Relaxed structures from a DFT study of Mn on Ga's site at the Ga core of the 30° Shockley partial in GaAs (F-43m)

They can include metastable forms and reference structures, such as a clean host or a free molecule. Learned potentials proposed many of the starting structures, and made any amorphous part.

The defect in the dipole's cell (As288Ga287Mn, charge -2, net moment 4 μB), relaxed in r2SCAN:
576
Lattice="21.4436 -19.6645 0.9696 20.3312 19.6645 -0.8532 0 0 16.0337" pbc="T T T"
As 12.494 9.412 -0.369
Ga 28.726 10.226 -0.281
As 17.197 6.13 -0.189
As 24.155 6.121 -0.152
Ga 19.517 6.942 -0.154
Ga 26.461 6.936 -0.203
As 19.49 9.394 -0.164
As 26.429 9.388 -0.206
Ga 14.829 10.228 -0.236
Ga 21.806 10.208 -0.156
As 14.848 12.683 -0.21
Ga 24.223 3.668 -0.1
As 21.807 12.662 -0.118
Ga 17.178 13.494 -0.13
Ga 24.117 13.479 -0.144
As 24.141 15.933 -0.067
Ga 15.212 0.41 0.038
As 17.238 15.948 -0.039
Ga 19.564 16.772 -0.013
As 12.965 -0.458 0.109
Ga 26.855 -2.864 0.225
As 31.579 -3.599 0.323
Ga 12.988 -2.918 0.277
Ga 10.734 -6.304 0.471
Ga 31.59 -6.051 0.466
As 10.758 -3.896 0.475
As 8.395 -7.006 0.603
Ga 6.105 -2.9 0.733
Mn 33.937 -2.798 0.857
As 6.141 -0.427 0.893
Ga 3.9 0.439 0.982
As 41.199 -0.427 1.114
Ga 38.909 0.4 1.174
As 4.219 2.884 1.212
Ga 6.585 3.683 1.281
As 34.195 -0.349 1.36
As 6.638 6.144 1.372
Ga 34.492 3.748 1.518
As 34.528 6.192 1.547
Ga 8.984 6.938 1.55
Ga 11.331 10.281 1.604
As 11.428 2.81 1.674
As 32.184 3.021 1.688
As 13.69 6.132 1.713
Ga 29.911 6.997 1.678
As 29.893 9.436 1.7
As 9.584 -0.623 1.775
Ga 13.744 3.675 1.789
Ga 27.685 3.675 1.849
As 27.625 6.132 1.793
Ga 16.018 6.948 1.8
As 16.002 9.402 1.78
As 22.965 9.389 1.844
Ga 18.326 10.217 1.838
Ga 25.275 10.204 1.808
As 25.268 12.655 1.841
As 18.438 2.856 1.902
As 25.386 2.853 1.908
Ga 20.749 3.671 1.914
As 20.684 6.123 1.858
Ga 22.996 6.937 1.852
As 18.339 12.671 1.875
Ga 20.658 13.488 1.898
As 23.222 -0.421 2.044
As 30.072 -0.405 1.951
Ga 11.774 0.392 2.046
Ga 25.525 0.398 2.004
As 20.708 15.943 1.981
Ga 23.022 16.774 1.965
As 16.299 -0.417 2.089
Ga 18.589 0.407 2.053
As 18.722 -16.793 2.219
Ga 21.032 -15.961 2.185
As 21.041 -3.686 2.186
Ga 16.413 -2.87 2.206
Ga 23.353 -2.872 2.185
As 21.103 -13.504 2.257
Ga 16.498 -12.666 2.319
Ga 23.423 -12.685 2.266
As 16.503 -10.216 2.339
As 23.447 -10.228 2.29
Ga 18.811 -9.405 2.293
Ga 25.772 -9.414 2.332
As 18.789 -6.952 2.273
As 25.764 -6.957 2.301
Ga 14.161 -6.161 2.345
Ga 21.1 -6.139 2.254
As 14.124 -3.709 2.292
As 28.039 -3.676 2.277
Ga 30.371 -2.835 2.269
Ga 28.091 -6.132 2.365
Ga 9.565 -3.011 2.411
Ga 32.204 0.678 2.369
As 30.452 -10.251 2.474
Ga 11.882 -9.448 2.466
As 11.871 -7.011 2.488
As 32.799 -6.91 2.508
Ga 7.24 -6.195 2.624
As 7.256 -3.753 2.682
Ga 35.149 -6.108 2.763
As 35.223 -3.669 2.843
Ga 7.498 0.404 2.784
Ga 37.545 -2.903 2.972
As 2.814 -0.424 2.982
Ga 0.534 0.417 3.042
As 37.785 -0.439 3.171
Ga 35.514 0.406 3.273
As 7.802 2.825 3.271
As 35.624 2.886 3.485
Ga 10.178 3.594 3.606
As 10.165 6.079 3.583
Ga 33.38 6.996 3.57
As 12.496 9.415 3.636
Ga 31.083 3.859 3.703
As 31.049 6.273 3.691
Ga 12.494 6.941 3.69
Ga 28.739 10.23 3.725
As 14.934 2.856 3.835
As 28.845 2.86 3.843
As 17.195 6.127 3.82
Ga 26.468 6.948 3.802
As 19.494 9.394 3.843
As 26.436 9.4 3.802
Ga 14.832 10.222 3.776
As 14.853 12.677 3.803
As 21.919 2.853 3.93
Ga 17.256 3.673 3.885
Ga 24.223 3.669 3.906
As 24.162 6.124 3.854
Ga 19.515 6.94 3.855
Ga 21.81 10.212 3.852
As 21.821 12.668 3.888
Ga 17.182 13.49 3.887
Ga 24.134 13.49 3.863
As 24.183 15.947 3.935
Ga 22.06 0.401 4.037
Ga 28.927 0.374 3.968
As 17.26 15.944 3.993
Ga 19.578 16.773 4.012
As 12.789 -0.437 4.133
As 19.765 -0.417 4.059
As 26.635 -0.422 4.051
Ga 15.089 0.408 4.059
As 22.181 -16.784 4.181
Ga 17.583 -15.953 4.244
Ga 24.512 -15.955 4.193
As 17.574 -3.688 4.214
As 24.525 -3.691 4.215
Ga 19.875 -2.868 4.179
Ga 26.844 -2.868 4.244
As 17.644 -13.496 4.307
As 24.584 -13.498 4.272
Ga 19.952 -12.68 4.27
Ga 26.919 -12.686 4.336
As 19.966 -10.223 4.295
As 26.952 -10.223 4.348
Ga 22.282 -9.409 4.291
As 15.326 -6.959 4.342
As 22.265 -6.955 4.269
Ga 17.629 -6.139 4.277
Ga 24.585 -6.144 4.29
Ga 12.945 -2.888 4.282
As 13.049 -10.233 4.447
Ga 15.348 -9.407 4.355
As 29.303 -6.928 4.396
As 31.676 -3.573 4.368
Ga 29.288 -9.401 4.451
Ga 10.687 -6.154 4.478
Ga 31.638 -6.052 4.478
As 10.655 -3.693 4.48
As 8.391 -6.989 4.611
Ga 6.169 -2.893 4.735
Ga 34.083 -2.855 4.84
As 6.38 -0.43 4.834
Ga 4.07 0.413 4.942
Ga 32.259 0.656 4.854
As 41.158 -0.425 5.147
Ga 38.868 0.411 5.213
As 4.248 2.872 5.21
As 34.378 -0.43 5.288
Ga 6.604 3.668 5.276
As 6.65 6.135 5.368
Ga 34.511 3.766 5.502
As 32.229 2.981 5.648
As 34.533 6.204 5.556
Ga 8.991 6.931 5.554
Ga 11.332 10.264 5.615
As 11.4 2.803 5.69
As 13.684 6.122 5.724
Ga 29.903 7.015 5.72
As 29.889 9.451 5.724
Ga 13.726 3.66 5.804
Ga 27.675 3.681 5.828
As 27.619 6.139 5.802
Ga 16.015 6.938 5.809
As 16.005 9.393 5.788
Ga 18.33 10.209 5.846
Ga 25.274 10.203 5.818
As 30.246 -0.35 5.944
As 18.438 2.855 5.909
As 25.377 2.855 5.918
Ga 20.748 3.669 5.922
As 20.685 6.122 5.865
Ga 22.997 6.935 5.857
As 22.965 9.388 5.852
As 18.351 12.663 5.882
As 25.266 12.652 5.854
Ga 20.67 13.487 5.903
Ga 18.586 0.406 6.037
Ga 25.488 0.4 6.04
As 20.735 15.942 5.988
Ga 23.049 16.781 5.965
As 16.294 -0.416 6.059
As 23.195 -0.423 6.069
Ga 11.597 0.377 6.128
As 18.718 -16.787 6.232
Ga 21.033 -15.959 6.198
As 21.035 -3.686 6.2
Ga 16.399 -2.868 6.203
Ga 23.347 -2.873 6.198
As 21.104 -13.501 6.267
Ga 16.504 -12.662 6.326
Ga 23.424 -12.679 6.276
As 23.452 -10.221 6.298
Ga 18.811 -9.402 6.304
Ga 25.78 -9.406 6.34
As 18.786 -6.95 6.286
As 25.778 -6.947 6.308
Ga 14.155 -6.15 6.345
Ga 21.097 -6.138 6.266
As 14.108 -3.699 6.284
As 28.08 -3.657 6.275
Ga 30.416 -2.787 6.29
As 16.503 -10.213 6.352
As 11.861 -6.992 6.449
Ga 28.109 -6.118 6.372
As 30.454 -10.256 6.482
Ga 11.876 -9.431 6.452
As 32.794 -6.926 6.531
Ga 7.236 -6.194 6.642
Ga 9.534 -2.964 6.568
As 7.241 -3.757 6.721
Ga 35.138 -6.144 6.77
As 35.181 -3.686 6.888
As 2.878 -0.417 6.934
Ga 7.406 0.41 6.939
Ga 37.532 -2.881 6.966
As 9.576 -0.598 7.041
Ga 0.589 0.416 7.01
As 37.703 -0.418 7.213
Ga 35.403 0.438 7.344
As 7.766 2.841 7.297
As 35.599 2.9 7.493
Ga 10.154 3.59 7.621
As 10.159 6.076 7.597
Ga 33.371 6.999 7.578
As 12.497 9.409 7.647
Ga 31.089 3.73 7.683
As 31.069 6.184 7.686
Ga 12.49 6.935 7.699
Ga 28.725 10.239 7.739
As 14.941 2.848 7.843
As 28.816 2.882 7.84
As 17.198 6.124 7.827
Ga 26.46 6.94 7.814
As 26.43 9.392 7.812
Ga 14.833 10.215 7.778
As 14.859 12.673 7.806
Ga 29.006 0.435 7.909
As 21.913 2.851 7.941
Ga 17.253 3.673 7.892
Ga 24.219 3.67 7.916
As 24.154 6.122 7.865
Ga 19.517 6.939 7.863
As 19.495 9.392 7.853
Ga 21.811 10.209 7.861
As 21.817 12.663 7.899
Ga 17.191 13.487 7.886
Ga 24.127 13.487 7.873
As 26.701 -0.411 8.028
As 17.258 15.942 7.979
As 24.166 15.941 7.951
Ga 19.587 16.774 8.006
As 12.899 -0.432 8.113
As 19.724 -0.416 8.073
Ga 15.16 0.399 8.062
Ga 22.025 0.398 8.055
As 22.196 -16.785 8.182
Ga 24.527 -15.96 8.192
As 17.552 -3.683 8.221
As 24.541 -3.684 8.217
Ga 19.856 -2.867 8.187
Ga 26.866 -2.86 8.241
Ga 17.578 -15.962 8.257
As 17.638 -13.502 8.317
As 24.591 -13.502 8.273
Ga 19.949 -12.684 8.28
Ga 26.927 -12.697 8.336
As 19.969 -10.227 8.302
Ga 22.285 -9.409 8.298
As 22.271 -6.954 8.274
Ga 17.614 -6.136 8.287
Ga 24.593 -6.139 8.295
Ga 12.951 -2.887 8.293
As 26.954 -10.231 8.354
Ga 15.335 -9.406 8.363
As 15.308 -6.954 8.35
As 29.297 -6.934 8.408
As 31.644 -3.583 8.397
As 13.028 -10.217 8.453
Ga 29.288 -9.407 8.459
Ga 10.726 -6.251 8.493
Ga 31.63 -6.064 8.499
As 10.717 -3.845 8.497
As 8.396 -6.993 8.623
Ga 6.131 -2.871 8.754
Ga 34.005 -2.812 8.877
As 6.212 -0.406 8.921
Ga 3.956 0.424 8.99
As 41.218 -0.426 9.127
Ga 38.927 0.405 9.19
As 4.226 2.878 9.228
As 34.166 -0.37 9.314
Ga 6.588 3.676 9.293
As 6.641 6.139 9.387
Ga 34.49 3.741 9.534
As 34.525 6.186 9.56
Ga 8.986 6.929 9.565
Ga 11.331 10.257 9.626
As 11.415 2.798 9.696
As 32.19 2.99 9.7
As 13.687 6.125 9.731
Ga 29.909 6.999 9.696
As 29.891 9.439 9.717
Ga 13.728 3.665 9.805
As 27.623 6.134 9.809
Ga 16.017 6.936 9.814
As 16.006 9.39 9.792
Ga 25.273 10.204 9.826
As 18.431 2.854 9.921
As 25.383 2.854 9.924
Ga 20.743 3.668 9.933
Ga 27.682 3.676 9.867
As 20.681 6.12 9.877
Ga 22.993 6.935 9.87
As 22.964 9.387 9.862
Ga 18.329 10.211 9.853
As 18.346 12.666 9.891
As 25.267 12.653 9.86
Ga 20.665 13.487 9.912
As 9.515 -0.607 9.954
As 30.044 -0.413 9.969
Ga 25.519 0.4 10.019
As 20.722 15.942 9.999
Ga 23.037 16.777 9.979
As 16.268 -0.414 10.113
As 23.217 -0.421 10.056
Ga 11.698 0.37 10.092
Ga 18.565 0.405 10.073
As 18.729 -16.793 10.236
Ga 21.041 -15.963 10.201
As 21.035 -3.687 10.196
Ga 16.393 -2.866 10.225
Ga 23.346 -2.873 10.194
As 21.106 -13.506 10.272
Ga 16.496 -12.672 10.335
Ga 23.427 -12.687 10.28
As 23.45 -10.23 10.305
Ga 18.808 -9.407 10.307
Ga 25.776 -9.416 10.346
As 18.786 -6.954 10.286
As 25.767 -6.959 10.315
Ga 21.097 -6.14 10.268
As 14.1 -3.693 10.307
As 28.051 -3.679 10.289
Ga 30.381 -2.829 10.333
As 16.5 -10.22 10.353
Ga 14.149 -6.145 10.364
Ga 28.095 -6.135 10.385
Ga 32.172 0.647 10.405
As 30.451 -10.258 10.493
Ga 11.874 -9.429 10.485
As 11.857 -6.989 10.509
As 32.795 -6.933 10.542
Ga 9.548 -2.959 10.48
Ga 7.236 -6.189 10.644
As 7.254 -3.753 10.71
Ga 35.141 -6.152 10.769
As 35.189 -3.695 10.852
Ga 7.526 0.399 10.909
Ga 37.547 -2.898 10.963
As 2.838 -0.421 10.994
Ga 0.551 0.414 11.059
As 37.785 -0.442 11.178
Ga 35.498 0.351 11.293
As 7.781 2.837 11.304
As 35.614 2.848 11.49
Ga 10.156 3.586 11.617
As 10.162 6.073 11.605
Ga 33.378 6.991 11.582
Ga 31.086 3.839 11.716
As 31.05 6.257 11.702
Ga 12.49 6.932 11.707
As 12.495 9.404 11.659
Ga 28.737 10.227 11.742
As 17.19 6.122 11.838
Ga 26.466 6.947 11.82
As 26.434 9.398 11.819
Ga 14.832 10.208 11.781
As 14.856 12.66 11.806
As 14.925 2.849 11.853
As 21.918 2.851 11.946
As 28.84 2.856 11.858
Ga 17.248 3.668 11.905
Ga 24.221 3.667 11.923
As 24.16 6.122 11.871
Ga 19.511 6.937 11.873
As 19.491 9.391 11.861
Ga 21.808 10.209 11.87
As 21.817 12.665 11.907
Ga 17.18 13.487 11.897
Ga 24.13 13.488 11.881
Ga 28.914 0.372 11.995
As 17.244 15.941 11.996
As 24.176 15.945 11.959
Ga 19.566 16.771 12.014
As 19.764 -0.419 12.069
As 26.624 -0.426 12.064
Ga 15.062 0.401 12.099
Ga 22.059 0.399 12.051
As 22.184 -16.787 12.198
Ga 24.514 -15.958 12.206
As 17.572 -3.69 12.223
As 24.514 -3.697 12.22
Ga 19.873 -2.87 12.192
Ga 26.828 -2.874 12.248
As 12.75 -0.435 12.194
Ga 17.575 -15.972 12.259
As 17.637 -13.51 12.321
As 24.584 -13.501 12.287
Ga 19.947 -12.689 12.285
Ga 26.919 -12.689 12.348
As 19.963 -10.231 12.308
Ga 22.279 -9.415 12.304
As 22.261 -6.961 12.281
Ga 17.627 -6.141 12.292
Ga 24.58 -6.15 12.302
Ga 12.937 -2.882 12.313
As 26.95 -10.226 12.365
Ga 15.347 -9.41 12.368
As 15.324 -6.961 12.351
As 29.298 -6.935 12.416
As 31.656 -3.583 12.409
As 13.047 -10.239 12.455
Ga 29.286 -9.407 12.47
Ga 10.682 -6.151 12.516
Ga 31.632 -6.064 12.511
As 10.646 -3.69 12.532
As 8.388 -6.993 12.629
Ga 6.162 -2.901 12.755
Ga 34.061 -2.873 12.884
As 6.346 -0.436 12.901
Ga 32.256 0.626 12.89
Ga 4.047 0.415 12.988
As 41.149 -0.427 13.154
Ga 38.854 0.402 13.241
As 4.239 2.875 13.232
As 34.377 -0.448 13.326
Ga 6.59 3.684 13.292
As 6.641 6.143 13.39
Ga 34.509 3.748 13.512
As 34.532 6.19 13.564
Ga 8.985 6.932 13.569
Ga 11.327 10.265 13.632
As 11.38 2.783 13.719
As 32.226 2.961 13.664
As 13.675 6.112 13.744
Ga 29.904 7.006 13.731
As 29.891 9.442 13.736
Ga 13.717 3.647 13.821
Ga 27.674 3.679 13.846
As 27.619 6.136 13.818
Ga 16.007 6.936 13.826
As 15.996 9.393 13.805
Ga 25.271 10.198 13.835
As 18.44 2.855 13.925
As 25.377 2.852 13.934
Ga 20.75 3.669 13.939
As 20.683 6.122 13.883
Ga 22.996 6.934 13.875
As 22.962 9.386 13.87
Ga 18.322 10.209 13.862
As 25.26 12.647 13.872
As 18.34 12.664 13.899
Ga 20.659 13.485 13.918
As 30.23 -0.374 13.958
As 20.713 15.941 14.001
Ga 23.026 16.778 13.98
As 16.314 -0.423 14.07
As 23.196 -0.425 14.082
Ga 18.6 0.405 14.052
Ga 25.488 0.397 14.059
Ga 21.027 -15.963 14.212
As 21.036 -3.69 14.211
Ga 16.412 -2.875 14.221
Ga 23.347 -2.876 14.211
As 18.712 -16.794 14.25
As 21.099 -13.505 14.283
Ga 16.502 -12.67 14.34
Ga 23.419 -12.683 14.29
As 23.445 -10.227 14.313
Ga 18.81 -9.407 14.318
As 18.786 -6.955 14.299
As 25.764 -6.956 14.322
Ga 21.097 -6.142 14.28
As 14.123 -3.712 14.294
As 28.033 -3.67 14.275
Ga 30.355 -2.821 14.324
Ga 11.617 0.374 14.252
As 16.503 -10.219 14.363
Ga 25.772 -9.413 14.356
Ga 14.164 -6.162 14.361
Ga 28.092 -6.129 14.389
As 30.449 -10.259 14.501
Ga 11.881 -9.451 14.466
As 11.873 -7.015 14.462
As 32.792 -6.931 14.553
Ga 9.528 -3.01 14.638
Ga 7.232 -6.211 14.657
As 7.228 -3.773 14.743
Ga 35.145 -6.144 14.763
As 35.167 -3.722 14.889
Ga 37.492 -2.902 14.969
As 2.842 -0.419 14.959
Ga 0.558 0.415 15.03
Ga 7.338 0.428 14.992
As 37.683 -0.43 15.232
As 9.513 -0.616 15.262
As 7.754 2.851 15.316
Ga 35.386 0.444 15.411
As 35.6 2.909 15.506
Ga 10.148 3.601 15.641
As 10.154 6.083 15.615
Ga 33.376 6.988 15.591
Ga 31.087 3.731 15.698
As 31.07 6.183 15.698
Ga 12.488 6.94 15.717
Ga 29.013 0.43 15.933
As 14.948 2.851 15.858
As 28.816 2.878 15.856
Ga 17.261 3.679 15.908
As 26.705 -0.413 16.046
As 21.917 2.85 15.957
As 19.738 -0.418 16.087
Ga 22.036 0.397 16.071
As 22.184 -16.787 16.201
Ga 24.513 -15.959 16.209
As 17.566 -3.689 16.237
As 24.533 -3.686 16.234
Ga 19.868 -2.87 16.204
Ga 17.575 -15.956 16.274
As 17.638 -13.498 16.333
As 24.581 -13.503 16.291
Ga 19.948 -12.682 16.296
As 19.968 -10.226 16.319
Ga 22.283 -9.41 16.315
As 22.269 -6.955 16.291
Ga 17.622 -6.142 16.303
Ga 24.589 -6.141 16.313
Ga 26.915 -12.698 16.357
As 26.941 -10.237 16.373
Ga 15.34 -9.414 16.378
As 15.318 -6.964 16.364
As 29.276 -6.953 16.421
As 13.034 -10.23 16.467
Ga 29.273 -9.417 16.476
